Relaxed structures: P4/nmm LaOBr(001) on F-43m GaAs(110)

4 cells of LaOBr(001) on 3 of GaAs(110), with [110] along [001]; the film is strained by +2.3% and −3.6% in the plane and +1.6% along its normal. The learned potential PET-MAD placed the film on the substrate, for up to three pairs of terminations. DFT then relaxed up to 6 Å on each side of the interface, with the rest of the substrate held and the rest of the film rigid, and the same atoms of each slab alone.

The interface (36 As, 24 Br, 36 Ga, 24 La and 24 O atoms), relaxed in r2SCAN+rVV10:
144
Lattice="0 5.6497 0 -11.9848 0 0 0 0 60.48" pbc="T T F"
As -7.998 1.229 7.075
As -4.003 1.229 7.075
As -0.008 1.229 7.075
Ga -9.995 2.421 7.744
Ga -6 2.421 7.744
Ga -2.005 2.421 7.744
Ga -7.991 0.015 9.228
Ga -3.996 0.015 9.228
Ga -0.001 0.015 9.228
As -9.99 4.246 9.328
As -5.995 4.246 9.328
As -2 4.246 9.328
As -7.991 1.387 11.294
As -3.996 1.387 11.294
As -0.001 1.387 11.294
Ga -9.987 2.811 11.326
Ga -5.992 2.811 11.326
Ga -1.998 2.811 11.326
Ga -7.99 0 13.308
Ga -3.995 0 13.308
Ga 0 0 13.308
As -9.987 4.237 13.308
As -5.992 4.237 13.308
As -1.997 4.237 13.308
As -7.99 1.412 15.305
As -3.995 1.412 15.305
As 0 1.412 15.305
Ga -9.987 2.825 15.305
Ga -5.992 2.825 15.305
Ga -1.997 2.825 15.305
Ga -7.99 0 17.302
Ga -3.995 0 17.302
Ga 0 0 17.302
As -9.987 4.237 17.302
As -5.992 4.237 17.302
As -1.997 4.237 17.302
As -7.99 1.412 19.3
As -3.995 1.412 19.3
As 0 1.412 19.3
Ga -9.987 2.825 19.3
Ga -5.992 2.825 19.3
Ga -1.997 2.825 19.3
Ga -7.99 0 21.298
Ga -3.995 0 21.298
Ga 0 0 21.298
As -9.987 4.237 21.298
As -5.992 4.237 21.298
As -1.997 4.237 21.298
As -7.99 1.412 23.295
As -3.995 1.412 23.295
As 0 1.412 23.295
Ga -9.987 2.825 23.295
Ga -5.992 2.825 23.295
Ga -1.997 2.825 23.295
As -9.984 4.217 25.311
As -5.997 4.212 25.321
As -2.001 4.225 25.294
Ga -11.98 5.634 25.268
Ga -7.987 5.644 25.283
Ga -4.006 5.638 25.275
As -7.992 1.431 27.289
As -3.997 1.421 27.276
As -0.003 1.416 27.265
Ga -1.997 2.838 27.327
Ga -9.997 2.846 27.369
Ga -5.99 2.849 27.395
Ga -0.01 5.239 28.841
Ga -3.987 5.243 28.853
Ga -7.998 5.256 28.873
As -1.996 4.018 29.477
As -9.999 4.056 29.519
As -5.991 4.079 29.546
Br -11.388 1.917 32.718
Br -5.343 1.907 32.749
Br -8.335 4.786 32.769
Br -2.401 4.799 32.838
La -8.359 1.938 34.35
La -2.377 1.94 34.367
La -11.364 4.765 34.353
La -5.366 4.764 34.355
O -9.863 3.35 35.546
O -9.863 0.527 35.552
O -6.868 0.527 35.562
O -3.875 0.528 35.579
O -0.868 0.528 35.568
O -6.869 3.349 35.555
O -3.874 3.35 35.569
O -0.868 3.352 35.561
La -11.358 1.939 36.765
La -5.371 1.938 36.772
La -8.365 4.763 36.759
La -2.372 4.765 36.768
Br -8.365 1.939 38.284
Br -2.373 1.939 38.284
Br -11.361 4.764 38.284
Br -5.369 4.764 38.284
Br -11.361 1.94 40.357
Br -5.369 1.94 40.357
Br -8.365 4.764 40.357
Br -2.373 4.764 40.357
La -8.367 1.94 41.875
La -2.375 1.94 41.875
La -11.363 4.765 41.875
La -5.371 4.765 41.875
O -9.867 0.528 43.079
O -6.869 0.528 43.082
O -3.874 0.528 43.079
O -0.877 0.528 43.082
O -9.865 3.353 43.082
O -6.87 3.353 43.079
O -3.873 3.353 43.082
O -0.878 3.353 43.079
La -11.362 1.942 44.286
La -5.369 1.942 44.286
La -8.366 4.767 44.286
La -2.373 4.767 44.286
Br -8.365 1.939 45.804
Br -2.373 1.939 45.804
Br -11.361 4.764 45.804
Br -5.369 4.764 45.804
Br -11.361 1.94 47.877
Br -5.369 1.94 47.877
Br -8.365 4.764 47.877
Br -2.373 4.764 47.877
La -8.369 1.942 49.387
La -2.377 1.942 49.387
La -11.365 4.767 49.387
La -5.373 4.767 49.387
O -9.864 0.53 50.599
O -6.864 0.528 50.601
O -3.872 0.53 50.599
O -0.871 0.528 50.601
O -9.86 3.353 50.601
O -6.868 3.354 50.599
O -3.868 3.353 50.601
O -0.875 3.354 50.599
La -11.361 1.941 51.806
La -5.369 1.941 51.806
La -8.365 4.766 51.806
La -2.372 4.766 51.806
Br -8.366 1.94 53.413
Br -2.374 1.94 53.413
Br -11.362 4.765 53.413
Br -5.37 4.765 53.413

The strained slab of P4/nmm LaOBr(001) alone (24 Br, 24 La and 24 O atoms), relaxed in r2SCAN+rVV10:
72
Lattice="0 5.6497 0 -11.9848 0 0 0 0 34.56" pbc="T T F"
Br -11.364 1.934 6.951
Br -5.371 1.934 6.951
Br -8.368 4.759 6.951
Br -2.375 4.759 6.951
La -8.365 1.935 8.556
La -2.373 1.935 8.556
La -11.361 4.759 8.556
La -5.369 4.76 8.556
O -9.864 0.521 9.761
O -6.868 0.521 9.761
O -3.872 0.521 9.761
O -0.875 0.521 9.761
O -9.864 3.346 9.76
O -6.868 3.346 9.76
O -3.872 3.346 9.761
O -0.875 3.346 9.76
La -11.362 1.934 10.966
La -5.37 1.934 10.967
La -8.366 4.759 10.966
La -2.373 4.759 10.966
Br -8.366 1.933 12.485
Br -2.374 1.933 12.485
Br -11.362 4.758 12.485
Br -5.37 4.758 12.485
Br -11.362 1.934 14.558
Br -5.37 1.934 14.558
Br -8.366 4.758 14.558
Br -2.374 4.758 14.558
La -8.368 1.934 16.076
La -2.376 1.934 16.076
La -11.364 4.759 16.076
La -5.372 4.759 16.076
O -9.868 0.522 17.28
O -6.87 0.522 17.283
O -3.875 0.522 17.28
O -0.878 0.522 17.283
O -9.866 3.346 17.283
O -6.872 3.347 17.28
O -3.874 3.346 17.283
O -0.879 3.347 17.28
La -11.363 1.936 18.487
La -5.37 1.936 18.487
La -8.367 4.761 18.487
La -2.374 4.761 18.487
Br -8.366 1.933 20.005
Br -2.374 1.933 20.005
Br -11.362 4.758 20.005
Br -5.37 4.758 20.005
Br -11.362 1.934 22.078
Br -5.37 1.934 22.078
Br -8.366 4.758 22.078
Br -2.374 4.758 22.078
La -8.37 1.936 23.588
La -2.378 1.936 23.588
La -11.366 4.761 23.588
La -5.374 4.761 23.588
O -9.865 0.524 24.8
O -6.865 0.522 24.801
O -3.873 0.524 24.8
O -0.872 0.522 24.801
O -9.861 3.347 24.801
O -6.869 3.348 24.8
O -3.869 3.347 24.801
O -0.876 3.348 24.8
La -11.362 1.935 26.007
La -5.37 1.935 26.007
La -8.366 4.76 26.007
La -2.373 4.76 26.007
Br -8.367 1.934 27.614
Br -2.375 1.934 27.614
Br -11.363 4.759 27.614
Br -5.371 4.759 27.614
